Relaxed structures from a DFT study of interstitial H near the interface of orthorhombic Hf0.5Zr0.5O2(100) on amorphous Al2O3

They can include metastable forms and reference structures, such as a clean host or a free molecule. Learned potentials proposed many of the starting structures, and made any amorphous part.

A periodic cell (Al54HHf25O181Zr25, charge -1), relaxed in r2SCAN:
286
Lattice="11.3069 0 0 0.0483 11.343 0 0 0 24.4208" pbc="T T T"
O 6.208 1.596 0.114
O 7.104 3.972 0.062
O 3.646 8.186 0.133
O 7.484 8.703 0.141
O 10.122 10.232 0.133
O 4.505 10.784 0.141
O 1.431 3.472 0.175
O 4.674 4.463 0.238
O 8.624 6.138 0.158
O 8.944 2.175 0.448
O 11.123 6.507 0.55
O 1.872 11.028 0.558
Zr 6.429 11.083 0.955
Zr 8.867 4.264 1.14
Zr 4.141 6.384 1.063
Zr 11.09 8.441 1.141
Zr 1.91 1.723 1.165
Hf 1.06 5.112 1.423
Hf 9.906 0.632 1.489
Hf 5.548 3.034 1.467
Hf 7.548 7.213 1.505
Hf 3.264 9.72 1.482
O 3.798 1.816 1.829
O 8.218 10.915 1.926
O 1.533 8.563 2.043
O 10.655 4.007 2.052
O 5.934 6.16 2.244
O 9.458 7.932 2.379
O 0.432 1.125 2.515
O 2.804 5.627 2.533
O 5.1 10.19 2.496
O 7.32 3.402 2.572
O 6.083 1.197 2.711
O 3.863 7.985 2.743
O 10.622 10.238 2.745
O 1.635 3.386 2.784
O 8.381 5.67 2.792
O 7.111 8.53 3.122
O 9.399 1.736 3.196
O 4.885 3.926 3.235
O 0.394 6.319 3.159
O 2.659 10.897 3.155
Zr 4.362 0.629 3.732
Zr 8.835 9.656 3.664
Zr 11.146 2.883 3.781
Zr 2.108 7.414 3.789
Zr 6.601 5.118 3.871
Hf 7.572 1.829 4.073
Hf 3.076 4.076 4.118
Hf 9.889 6.361 4.071
Hf 5.334 8.643 4.096
Hf 0.806 10.891 4.081
O 3.172 2.005 4.627
O 0.927 8.844 4.627
O 7.714 11.09 4.605
O 9.99 4.32 4.657
O 5.445 6.6 4.707
O 0.15 1.268 5.134
O 2.42 5.813 5.14
O 9.22 8.09 5.076
O 4.691 10.378 5.137
O 6.943 3.517 5.201
O 5.809 1.289 5.373
O 1.311 3.54 5.409
O 8.099 5.822 5.385
O 3.553 8.115 5.38
O 10.356 10.369 5.377
O 8.847 2.002 5.827
O 11.12 6.55 5.828
O 6.615 8.829 5.819
O 2.075 11.058 5.837
O 4.344 4.269 5.852
Zr 1.956 1.772 6.41
Zr 8.75 4.073 6.422
Zr 4.232 6.353 6.416
Zr 11.006 8.623 6.389
Zr 6.516 10.886 6.389
Hf 9.989 0.598 6.717
Hf 0.968 5.131 6.731
Hf 7.769 7.408 6.716
Hf 3.263 9.682 6.743
Hf 5.504 2.858 6.753
O 3.795 1.686 7.293
O 10.588 3.958 7.301
O 6.091 6.23 7.257
O 1.54 8.549 7.279
O 8.33 10.793 7.296
O 0.46 1.091 7.742
O 2.74 5.637 7.721
O 7.274 3.388 7.786
O 9.531 7.933 7.76
O 5.058 10.181 7.806
O 6.158 1.133 8.04
O 8.46 5.653 7.998
O 3.91 7.937 8.002
O 10.664 10.184 8.007
O 1.618 3.368 8.057
O 9.405 1.735 8.486
O 4.905 3.953 8.498
O 0.382 6.258 8.463
O 7.172 8.488 8.46
O 2.689 10.781 8.499
Zr 6.632 5.14 9.031
Zr 2.129 7.365 9.016
Zr 4.401 0.559 9.056
Zr 11.114 2.842 9.063
Zr 8.855 9.695 9.082
Hf 0.827 10.801 9.298
Hf 7.612 1.833 9.435
Hf 3.103 3.987 9.374
Hf 9.891 6.371 9.362
Hf 5.393 8.565 9.412
O 5.378 6.52 9.831
O 3.191 1.944 9.929
O 0.926 8.788 9.902
O 10.062 4.34 10
O 7.708 11.148 9.967
O 2.446 5.71 10.246
O 0.195 1.169 10.317
O 6.998 3.562 10.391
O 9.301 8.092 10.413
O 4.745 10.312 10.513
O 8.066 5.863 10.561
O 10.303 10.418 10.618
O 5.74 1.328 10.726
O 1.31 3.458 10.732
O 3.528 8.044 10.663
O 6.782 8.869 11.015
O 8.889 1.997 11.171
O 4.362 4.212 11.224
O 11.119 6.58 11.188
O 2.114 10.891 11.182
Zr 1.89 1.527 11.544
Zr 4.107 6.256 11.648
Zr 8.627 4.148 11.684
Zr 11.063 8.737 11.652
Zr 6.518 10.845 11.726
Hf 0.8 5.027 11.91
Hf 7.881 7.401 11.977
Hf 3.398 9.52 12.121
Hf 10.018 0.599 12.187
Hf 5.363 2.733 12.224
O 5.914 6.801 12.357
O 10.451 4.087 12.675
O 2.352 5.919 12.729
O 8.452 10.669 12.711
O 3.443 1.973 12.751
O 1.515 8.516 12.773
O 0.404 1.619 12.947
O 7.12 3.374 13.012
O 8.325 5.695 13.132
O 9.668 8.065 13.113
O 11.133 10.344 13.093
O 6.115 0.915 13.229
O 5.199 9.797 13.183
O 3.827 7.689 13.432
O 7.373 8.263 13.82
O 9.442 1.933 13.915
O 1.368 3.875 13.894
Al 5.633 7.765 13.918
O 2.866 10.441 13.889
Al 10.982 2.95 13.974
Al 2.111 7.148 14.049
O 4.421 3.814 14.125
Al 8.657 9.501 14.096
Al 2.902 2.913 14.166
Al 1.199 9.914 14.199
Al 7.949 2.704 14.404
O 0.298 6.353 14.459
Al 10.166 7.341 14.732
Al 7.699 5.688 14.792
O 5.943 6.056 14.818
Al 6.388 0.338 14.87
Al 4.203 9.951 15.019
Al 4.464 5.17 15.222
O 2.75 5.818 15.339
O 1.593 8.418 15.265
O 7.745 10.531 15.267
Al 0.963 4.955 15.415
O 10.037 9.044 15.357
O 7.018 1.799 15.531
O 2.347 2.099 15.513
O 8.162 4.103 15.465
O 5.253 8.513 15.501
O 10.831 3.824 15.612
O 0.754 10.984 15.616
O 8.898 6.622 15.738
O 5.036 11.335 15.809
Al 1.591 0.953 16.488
O 3.214 9.945 16.52
Al 10.98 9.973 16.564
Al 9.421 3.871 16.753
Al 2.193 8.643 16.937
O 4.404 4.884 16.973
Al 6.064 8.137 17.041
Al 8.156 10.293 16.977
Al 7.352 1.963 17.239
O 1.146 5.27 17.224
O 7.805 8.614 17.333
O 9.084 2.248 17.415
O 6.62 6.436 17.446
O 9.758 10.868 17.39
Al 2.901 5.692 17.526
Al 4.29 11.016 17.502
O 0.408 1.522 17.668
Al 8.535 6.877 17.664
O 7.195 0.259 17.755
O 2.741 0.669 17.83
O 3.113 7.417 17.764
O 0.692 9.151 17.75
O 6.43 3.212 17.891
Al 5.904 4.838 17.926
O 5.297 9.434 17.941
O 9.034 5.076 17.997
O 10.274 7.211 18.267
Al 10.168 1.006 18.441
Al 0.163 5.908 18.579
O 4.973 0.257 19.074
Al 1.538 1.124 19.099
O 3.094 5.398 19.329
Al 11.323 8.412 19.289
O 1.197 7.047 19.424
Al 6.877 0.135 19.489
O 0.219 11.245 19.541
Al 4.94 9.305 19.641
O 1.662 2.905 19.716
O 5.799 4.935 19.689
O 7.952 6.807 19.729
O 10.215 2.226 19.843
O 10.848 4.832 19.828
Al 3.015 7.339 19.783
O 8.825 0.278 19.894
O 4.969 7.541 19.877
O 3.171 9.279 19.946
Al 9.029 5.177 19.986
Al 3.041 3.917 20.239
O 9.823 8.972 20.189
O 4.403 2.819 20.341
O 8.077 3.764 20.346
Al 6.254 6.472 20.338
Al 4.264 1.067 20.45
O 6.822 1.658 20.361
Al 0.103 3.294 20.436
O 6.425 10.043 20.389
O 2.562 0.588 20.51
Al 6.236 3.372 20.499
Al 8.606 2.047 20.608
Al 10.284 10.692 20.794
O 0.824 8.893 20.926
Al 1.861 10.356 20.983
Al 8.888 7.743 21.118
O 9.292 6.053 21.606
O 2.998 7.198 21.824
O 2.542 4.327 21.949
O 4.915 0.328 21.956
O 0.345 11.054 22.023
O 0.242 2.867 22.15
O 6.302 6.216 22.078
O 7.678 8.604 22.064
Al 6.218 10.334 22.117
H 9.3 10.546 22.149
O 6.216 3.478 22.314
O 8.764 2.067 22.392
Al 0.293 8.129 22.402
O 0.448 6.365 22.467
O 2.825 10.123 22.507
O 5.263 8.896 22.57
Al 2.114 5.918 22.657
Al 3.568 8.563 22.819
Al 1.818 3.016 22.931
O 9.895 8.09 22.928
Al 6.522 7.742 23.101
Al 3.642 0.17 23.189
Al 10.051 6.038 23.306
O 2.756 1.646 23.437
Al 7.328 2.478 23.424
Al 10.216 2.508 23.4
Al 6.014 4.945 23.403
Al 8.713 9.556 23.384
O 7.301 10.864 23.412
Al 0.488 10.801 23.75
O 10.032 4.255 23.788
O 0.88 8.953 23.82
O 11.21 1.214 24.298
O 2.412 5.878 24.387
O 5.924 6.66 24.357

A periodic cell (Al54HHf25O181Zr25, charge -1), relaxed in r2SCAN:
286
Lattice="11.3069 0 0 0.0483 11.343 0 0 0 24.4208" pbc="T T T"
O 6.211 1.61 0.022
O 8.63 6.221 0.13
O 3.633 8.181 0.1
O 7.453 8.819 0.14
O 4.595 10.755 0.08
O 1.363 3.404 0.176
O 4.737 4.482 0.221
H 8.28 0.525 0.328
O 10.074 10.033 0.359
O 11.162 6.503 0.511
O 1.92 10.996 0.475
O 9.293 2.393 0.651
Zr 6.658 11.047 0.8
Zr 4.162 6.384 1.05
Zr 1.91 1.634 1.147
Zr 8.903 4.331 1.127
Zr 11.13 8.355 1.277
Hf 5.58 3.003 1.444
Hf 1.08 5.093 1.411
Hf 9.746 0.561 1.514
Hf 7.555 7.266 1.511
Hf 3.345 9.745 1.465
O 3.808 1.817 1.803
O 1.61 8.634 2.064
O 10.657 4.204 2.169
O 5.95 6.173 2.209
O 8.165 10.781 2.182
O 9.459 7.923 2.428
O 0.425 1.135 2.483
O 7.334 3.429 2.539
O 2.804 5.641 2.51
O 5.132 10.201 2.517
O 6.122 1.225 2.685
O 3.912 7.983 2.718
O 1.636 3.396 2.772
O 8.367 5.704 2.792
O 10.629 10.23 2.843
O 0.405 6.484 3.092
O 2.676 10.951 3.11
O 9.392 1.709 3.241
O 4.89 3.934 3.201
O 7.127 8.475 3.181
Zr 4.406 0.632 3.689
Zr 11.147 2.869 3.749
Zr 6.606 5.126 3.846
Zr 2.15 7.444 3.778
Zr 8.851 9.647 3.765
Hf 7.569 1.835 4.082
Hf 3.087 4.066 4.097
Hf 9.909 6.335 4.057
Hf 5.351 8.664 4.092
Hf 0.832 10.9 4.067
O 3.189 2.005 4.617
O 10.008 4.314 4.683
O 5.44 6.593 4.693
O 0.973 8.863 4.653
O 7.743 11.12 4.707
O 0.157 1.263 5.129
O 2.435 5.812 5.117
O 9.249 8.039 5.121
O 6.948 3.526 5.188
O 4.704 10.394 5.151
O 5.806 1.303 5.368
O 1.316 3.537 5.398
O 8.099 5.813 5.385
O 3.573 8.126 5.381
O 10.365 10.35 5.424
O 4.347 4.267 5.845
O 11.161 6.541 5.81
O 6.64 8.838 5.834
O 2.096 11.067 5.841
O 8.854 2.017 5.857
Zr 1.97 1.771 6.388
Zr 8.761 4.074 6.416
Zr 4.243 6.352 6.397
Zr 11.032 8.609 6.394
Zr 6.523 10.901 6.398
Hf 9.993 0.598 6.719
Hf 5.508 2.866 6.741
Hf 0.987 5.123 6.717
Hf 7.787 7.401 6.711
Hf 3.281 9.691 6.74
O 3.803 1.691 7.302
O 10.601 3.973 7.315
O 6.097 6.23 7.253
O 1.561 8.56 7.296
O 8.336 10.804 7.339
O 0.466 1.096 7.741
O 2.749 5.641 7.718
O 7.272 3.395 7.782
O 9.545 7.933 7.777
O 5.065 10.18 7.83
O 6.165 1.137 8.04
O 8.47 5.656 8.001
O 3.923 7.937 8.004
O 10.674 10.181 8.027
O 1.634 3.367 8.054
O 9.416 1.748 8.5
O 4.909 3.958 8.5
O 0.394 6.271 8.46
O 7.184 8.479 8.474
O 2.699 10.791 8.509
Zr 4.404 0.569 9.05
Zr 6.635 5.149 9.019
Zr 2.139 7.371 9.007
Zr 11.124 2.851 9.051
Zr 8.861 9.698 9.081
Hf 0.836 10.809 9.294
Hf 7.618 1.845 9.421
Hf 3.108 3.996 9.363
Hf 9.902 6.38 9.354
Hf 5.398 8.57 9.405
O 5.375 6.523 9.833
O 3.202 1.955 9.945
O 0.942 8.797 9.916
O 10.076 4.353 10.008
O 7.723 11.164 9.982
O 0.199 1.173 10.322
O 2.452 5.714 10.252
O 7.014 3.571 10.377
O 9.316 8.097 10.43
O 4.751 10.319 10.53
O 8.069 5.878 10.559
O 10.312 10.425 10.631
O 5.744 1.338 10.721
O 1.315 3.463 10.728
O 3.531 8.053 10.671
O 6.797 8.884 11.021
O 8.893 2.01 11.181
O 4.366 4.22 11.235
O 11.135 6.594 11.193
O 2.118 10.899 11.199
Zr 1.893 1.539 11.54
Zr 4.113 6.265 11.644
Zr 11.075 8.745 11.649
Zr 8.635 4.158 11.666
Zr 6.533 10.856 11.708
Hf 0.812 5.038 11.896
Hf 7.896 7.412 11.969
Hf 3.406 9.533 12.117
Hf 10.024 0.604 12.168
Hf 5.351 2.732 12.213
O 5.921 6.83 12.347
O 10.462 4.108 12.672
O 2.358 5.921 12.743
O 8.46 10.675 12.712
O 3.437 1.96 12.774
O 1.518 8.527 12.795
O 0.398 1.627 12.949
O 7.101 3.396 12.991
O 8.337 5.707 13.122
O 9.687 8.079 13.136
O 11.128 10.35 13.115
O 6.13 0.919 13.221
O 5.212 9.793 13.204
O 3.827 7.699 13.441
O 7.395 8.261 13.838
O 9.43 1.961 13.925
O 1.374 3.871 13.909
Al 5.639 7.8 13.894
O 2.873 10.448 13.899
Al 10.974 2.963 13.959
O 4.418 3.798 14.138
Al 2.115 7.161 14.052
Al 8.683 9.507 14.085
Al 2.898 2.896 14.19
Al 1.206 9.918 14.196
Al 7.924 2.723 14.377
O 0.316 6.364 14.478
Al 10.185 7.352 14.746
Al 7.695 5.729 14.767
O 5.942 6.076 14.795
Al 6.405 0.336 14.851
Al 4.22 9.954 15.006
Al 4.483 5.174 15.195
O 1.589 8.427 15.289
O 7.78 10.552 15.267
O 8.11 4.128 15.447
Al 0.972 4.953 15.406
O 2.768 5.819 15.36
O 10.04 9.052 15.401
O 6.991 1.822 15.514
O 5.269 8.521 15.493
O 2.323 2.119 15.561
O 10.818 3.847 15.604
O 0.767 10.985 15.631
O 8.924 6.606 15.743
O 5.058 11.338 15.803
Al 1.615 0.924 16.514
O 3.238 9.946 16.523
Al 11.009 9.973 16.586
Al 9.392 3.95 16.689
O 4.45 4.875 16.947
Al 2.215 8.648 16.947
Al 6.113 8.144 17
Al 8.2 10.296 16.966
Al 7.325 1.988 17.208
O 1.173 5.231 17.221
O 9.071 2.306 17.336
O 7.848 8.622 17.331
O 6.649 6.448 17.411
O 9.8 10.884 17.445
Al 2.93 5.667 17.463
Al 4.324 11.023 17.487
O 7.274 0.289 17.744
Al 8.558 6.877 17.672
O 2.764 0.654 17.846
O 0.417 1.387 17.759
O 3.103 7.388 17.757
O 0.723 9.183 17.804
Al 5.94 4.854 17.905
O 5.343 9.438 17.906
O 6.435 3.201 17.961
O 8.994 5.069 17.992
O 10.335 7.158 18.238
Al 10.069 1.152 18.31
Al 0.222 5.864 18.588
O 5.044 0.318 19.007
Al 1.605 1.11 19.16
O 3.107 5.36 19.288
Al 0.04 8.35 19.29
Al 6.88 0.129 19.459
O 1.218 7.019 19.473
Al 4.994 9.225 19.585
O 1.666 2.869 19.729
O 5.844 4.958 19.661
O 7.983 6.802 19.695
O 10.207 2.15 19.831
O 10.86 4.756 19.776
Al 3.058 7.252 19.753
O 4.993 7.488 19.834
O 3.217 9.221 19.819
O 8.816 0.217 19.933
O 0.495 11.194 19.943
Al 9.043 5.134 19.953
O 9.815 8.912 20.104
Al 3.05 3.894 20.23
O 4.435 2.832 20.275
O 8.108 3.706 20.317
Al 6.305 6.471 20.335
O 6.428 10.011 20.315
Al 4.377 1.087 20.436
O 6.828 1.621 20.406
Al 0.097 3.238 20.442
Al 6.258 3.375 20.409
O 2.707 0.565 20.489
Al 10.242 10.59 20.64
Al 8.615 2 20.688
Al 2.05 10.257 20.737
O 0.815 8.963 20.955
Al 8.92 7.685 21.12
O 9.324 5.99 21.549
O 3.029 7.189 21.778
O 4.933 0.3 21.938
O 2.528 4.308 21.924
O 7.74 8.63 22.024
Al 6.216 10.309 22.039
O 0.237 2.795 22.144
O 6.383 6.259 22.067
O 6.16 3.555 22.224
O 0.483 6.375 22.421
Al 0.298 8.13 22.404
O 2.78 10.114 22.406
O 10.268 10.57 22.385
O 8.743 2.111 22.473
O 5.264 8.876 22.488
Al 2.136 5.912 22.631
O 9.889 8.005 22.845
Al 3.568 8.562 22.799
Al 1.814 3.004 22.934
Al 6.568 7.796 23.092
Al 3.631 0.138 23.175
O 7.416 10.843 23.164
Al 7.196 2.534 23.285
Al 10.073 6.06 23.277
Al 8.851 9.598 23.33
O 2.773 1.64 23.387
Al 6.055 5 23.394
Al 10.235 2.532 23.488
O 10.089 4.32 23.756
O 0.835 8.956 23.824
Al 0.246 10.678 23.81
O 11.165 1.057 24.195
O 5.94 6.711 24.33
O 7.172 3.969 24.394
O 2.442 5.826 24.351

A periodic cell (Al54HHf25O181Zr25, charge -1), relaxed in r2SCAN:
286
Lattice="11.3069 0 0 0.0483 11.343 0 0 0 24.4208" pbc="T T T"
O 7.115 3.967 0.042
O 6.194 1.605 0.09
O 3.682 8.196 0.09
O 4.474 10.794 0.115
O 1.434 3.424 0.153
O 4.694 4.473 0.21
O 8.615 6.101 0.178
O 7.537 8.646 0.159
O 8.944 2.179 0.424
O 10.123 10.162 0.426
O 11.146 6.36 0.554
O 1.81 11.028 0.557
Zr 6.42 11.092 0.939
Zr 4.155 6.393 1.034
Zr 1.922 1.667 1.141
Zr 8.879 4.254 1.13
Zr 11.06 8.28 1.101
Hf 1.113 5.042 1.429
Hf 3.225 9.722 1.441
Hf 5.545 3.042 1.451
Hf 7.554 7.196 1.528
Hf 9.867 0.647 1.552
O 3.792 1.821 1.816
O 10.671 3.968 2.026
O 1.511 8.541 2.008
O 8.171 10.965 2.002
O 5.932 6.149 2.223
O 9.478 7.92 2.419
O 0.415 1.147 2.497
O 2.83 5.62 2.525
O 5.07 10.192 2.485
O 7.313 3.408 2.553
O 6.059 1.216 2.719
O 3.849 7.989 2.72
O 1.649 3.382 2.791
O 8.39 5.656 2.803
O 10.551 10.326 2.891
O 0.396 6.305 3.147
O 7.098 8.526 3.121
O 2.635 10.908 3.132
O 9.384 1.786 3.216
O 4.887 3.922 3.232
Zr 4.344 0.626 3.721
Zr 8.806 9.667 3.708
Zr 11.152 2.891 3.782
Zr 2.094 7.418 3.766
Zr 6.595 5.117 3.866
Hf 7.55 1.835 4.075
Hf 3.083 4.08 4.119
Hf 9.892 6.369 4.08
Hf 5.312 8.652 4.078
Hf 0.796 10.894 4.096
O 3.168 2.006 4.633
O 0.923 8.845 4.628
O 7.716 11.113 4.647
O 9.999 4.329 4.661
O 5.434 6.603 4.69
O 0.139 1.275 5.136
O 2.416 5.819 5.131
O 9.211 8.092 5.098
O 4.682 10.384 5.134
O 6.936 3.521 5.194
O 5.795 1.294 5.385
O 1.312 3.544 5.415
O 8.093 5.824 5.385
O 3.546 8.124 5.371
O 10.361 10.364 5.452
O 8.836 2.012 5.841
O 11.12 6.554 5.83
O 6.61 8.839 5.811
O 2.075 11.068 5.848
O 4.343 4.276 5.855
Zr 1.947 1.776 6.412
Zr 8.746 4.075 6.419
Zr 4.223 6.362 6.404
Zr 11 8.623 6.409
Zr 6.502 10.893 6.398
Hf 9.974 0.605 6.733
Hf 0.965 5.134 6.727
Hf 7.76 7.413 6.711
Hf 3.258 9.686 6.741
Hf 5.493 2.862 6.755
O 6.081 6.235 7.25
O 3.781 1.698 7.308
O 10.582 3.966 7.31
O 1.537 8.562 7.289
O 8.311 10.808 7.323
O 0.449 1.096 7.75
O 2.731 5.646 7.715
O 7.26 3.396 7.78
O 9.518 7.936 7.77
O 5.045 10.187 7.813
O 8.453 5.655 7.998
O 3.903 7.941 7.997
O 10.645 10.187 8.042
O 6.142 1.141 8.055
O 1.611 3.374 8.066
O 9.393 1.751 8.503
O 4.894 3.956 8.507
O 0.373 6.268 8.464
O 7.157 8.491 8.458
O 2.679 10.788 8.508
Zr 6.622 5.146 9.024
Zr 2.121 7.368 9.011
Zr 4.384 0.566 9.063
Zr 11.105 2.85 9.068
Zr 8.835 9.701 9.094
Hf 0.818 10.807 9.305
Hf 7.599 1.841 9.438
Hf 3.095 3.986 9.377
Hf 9.881 6.373 9.361
Hf 5.38 8.567 9.408
O 5.359 6.521 9.825
O 3.178 1.948 9.948
O 0.918 8.791 9.912
O 10.06 4.347 10.02
O 7.696 11.162 9.982
O 2.441 5.711 10.244
O 0.18 1.173 10.323
O 7 3.571 10.382
O 9.294 8.093 10.417
O 4.731 10.314 10.518
O 8.054 5.87 10.559
O 10.284 10.423 10.636
O 5.72 1.336 10.746
O 1.297 3.461 10.742
O 3.509 8.048 10.656
O 6.783 8.885 11.008
O 8.872 2.002 11.188
O 4.35 4.208 11.245
O 11.11 6.585 11.194
O 2.095 10.894 11.193
Zr 1.867 1.532 11.553
Zr 4.083 6.256 11.641
Zr 11.05 8.742 11.65
Zr 8.606 4.147 11.688
Zr 6.503 10.853 11.728
Hf 0.771 5.025 11.915
Hf 7.868 7.407 11.965
Hf 3.381 9.52 12.113
Hf 9.995 0.599 12.195
Hf 5.324 2.723 12.255
O 5.895 6.824 12.331
O 10.433 4.091 12.696
O 2.33 5.901 12.738
O 8.431 10.669 12.726
O 3.411 1.946 12.785
O 1.492 8.515 12.789
O 0.378 1.619 12.956
O 7.089 3.368 13.021
O 8.303 5.701 13.119
O 9.65 8.069 13.114
O 11.112 10.342 13.104
O 5.185 9.784 13.172
O 6.102 0.909 13.252
O 3.798 7.68 13.409
O 7.359 8.25 13.831
O 9.414 1.935 13.933
O 1.35 3.85 13.937
Al 5.602 7.79 13.879
O 2.852 10.438 13.89
Al 10.954 2.943 13.991
Al 2.093 7.146 14.049
Al 8.644 9.492 14.099
Al 2.868 2.865 14.216
O 4.388 3.775 14.156
Al 1.184 9.908 14.194
Al 7.913 2.697 14.422
O 0.286 6.351 14.459
Al 10.155 7.338 14.717
Al 7.664 5.708 14.768
O 5.906 6.062 14.78
Al 6.396 0.332 14.883
Al 4.18 9.973 15.024
Al 4.443 5.166 15.199
O 2.727 5.815 15.344
O 1.587 8.42 15.283
O 7.737 10.515 15.282
O 8.125 4.127 15.438
Al 0.935 4.951 15.416
O 10.034 9.03 15.366
O 5.205 8.514 15.465
O 7.034 1.769 15.577
O 2.308 2.051 15.566
O 10.798 3.829 15.633
O 0.747 10.971 15.618
O 8.897 6.61 15.726
O 5.042 11.335 15.82
O 3.163 10.024 16.526
Al 1.652 0.847 16.551
Al 10.968 9.974 16.561
Al 9.359 3.923 16.727
Al 2.186 8.679 16.946
O 4.39 4.907 16.951
Al 6.076 8.137 16.969
Al 8.146 10.298 16.994
O 1.129 5.271 17.227
Al 7.298 1.931 17.314
O 7.816 8.608 17.304
O 9.049 2.285 17.379
O 6.626 6.447 17.373
O 9.76 10.888 17.378
Al 2.886 5.697 17.472
Al 4.339 11.009 17.524
Al 8.534 6.883 17.618
O 3.073 7.416 17.736
O 7.216 0.223 17.839
O 0.44 1.294 17.796
O 6.439 3.295 17.767
O 0.688 9.21 17.798
O 5.26 9.395 17.847
O 2.83 0.708 17.902
Al 5.893 4.884 17.88
O 9.04 5.104 18.005
Al 10.065 1.122 18.335
O 10.286 7.209 18.296
Al 0.197 5.92 18.597
O 5.03 0.107 19.154
Al 1.642 1.137 19.201
O 3.085 5.389 19.292
Al 0.035 8.403 19.309
O 1.212 7.074 19.464
O 7.897 6.853 19.648
Al 4.982 9.299 19.557
Al 7.042 0.044 19.659
O 1.701 2.909 19.721
O 5.813 4.959 19.651
Al 3.048 7.298 19.742
O 9.023 0.308 19.792
O 10.244 2.303 19.758
O 4.931 7.516 19.818
O 3.18 9.243 19.81
O 10.889 4.868 19.861
O 6.95 1.808 20.017
Al 9.085 5.266 19.984
O 0.558 11.232 20.027
O 9.805 9.022 20.096
Al 3.091 3.92 20.23
O 6.53 9.758 20.238
O 4.473 2.834 20.308
Al 6.226 6.493 20.317
Al 0.14 3.316 20.431
O 8.141 3.888 20.416
Al 4.414 1.079 20.459
Al 6.295 3.43 20.464
O 2.734 0.609 20.568
Al 8.655 2.145 20.567
Al 10.3 10.659 20.698
Al 2.062 10.274 20.774
Al 8.76 7.838 20.896
O 0.78 8.985 20.995
H 7.497 0.087 21.367
O 9.362 6.29 21.538
O 3.071 7.215 21.802
O 5.073 0.324 21.938
O 2.547 4.34 21.928
O 6.434 6.285 22.047
Al 6.529 10.357 22.018
O 0.269 2.801 22.122
O 7.893 8.742 22.124
O 8.761 2.082 22.345
O 6.243 3.498 22.277
O 2.866 10.12 22.401
O 10.308 10.558 22.445
O 0.477 6.421 22.464
Al 0.257 8.18 22.468
O 5.408 8.954 22.547
Al 2.141 5.957 22.641
Al 3.698 8.589 22.78
Al 1.852 3.002 22.911
Al 3.723 0.166 23.089
Al 6.642 7.799 23.128
Al 10.06 6.078 23.324
O 2.784 1.615 23.389
Al 7.338 2.476 23.413
Al 10.203 2.5 23.376
Al 6.061 4.976 23.39
O 9.997 8.026 23.376
Al 8.887 9.58 23.523
O 7.459 10.831 23.58
O 10.001 4.257 23.703
O 0.934 9.027 23.821
Al 0.285 10.733 23.853
O 11.162 1.154 24.228
O 5.932 6.666 24.31
O 2.431 5.862 24.373
